Relaxed structures: P-3m1 La2O3(0001) on P-3m1 Ho2O2Se(0001)

1 cell of La2O3(0001) on 1 of Ho2O2Se(0001), with [1-210] along [11-20]; the film is strained by −3.4% and −3.4% in the plane and +4.3% along its normal. The learned potential PET-MAD placed the film on the substrate, for up to three pairs of terminations. DFT then relaxed up to 6 Å on each side of the interface, with the rest of the substrate held and the rest of the film rigid, and the same atoms of each slab alone.

The interface (6 Ho, 6 La, 15 O and 3 Se atoms), relaxed in r2SCAN+rVV10:
30
Lattice="3.7897 0 0 -1.8948 3.282 0 0 0 51.2" pbc="T T F"
O 0 2.188 6.748
Ho 1.894 1.093 7.324
Se -0.001 0.002 9.324
Ho -0.004 2.187 11.323
O 1.895 1.094 11.905
O 0 2.188 13.597
Ho 1.895 1.094 14.158
Se 0 0 16.123
Ho 0 2.188 18.088
O 1.895 1.094 18.649
O 0 2.188 20.341
Ho 1.895 1.094 20.901
Se 0.001 0 22.864
Ho 0.002 2.188 24.827
O 1.897 1.095 25.383
O 0.003 2.189 27.109
La 1.898 1.095 27.845
O 0.004 0 29.407
La 0.004 2.189 30.976
O 1.899 1.095 31.697
O 0.005 2.189 33.493
La 1.899 1.095 34.209
O 0.005 0.002 35.773
La 0.005 2.189 37.336
O 1.9 1.095 38.051
O 0.004 2.191 39.818
La 1.899 1.093 40.549
O 0.001 0.009 42.107
La 0.005 2.188 43.693
O 1.9 1.095 44.408

The strained slab of P-3m1 La2O3(0001) alone (6 La and 9 O atoms), relaxed in r2SCAN+rVV10:
15
Lattice="3.7897 0 0 -1.8948 3.282 0 0 0 30.72" pbc="T T F"
O 0.011 2.189 6.736
La 1.905 1.095 7.437
O 0.011 0.002 9.008
La 0.01 2.189 10.569
O 1.905 1.095 11.29
O 0.011 2.189 13.08
La 1.905 1.095 13.796
O 0.011 0.003 15.36
La 0.011 2.19 16.923
O 1.906 1.095 17.637
O 0.01 2.191 19.405
La 1.905 1.094 20.135
O 0.007 0.009 21.694
La 0.012 2.188 23.279
O 1.906 1.095 23.994
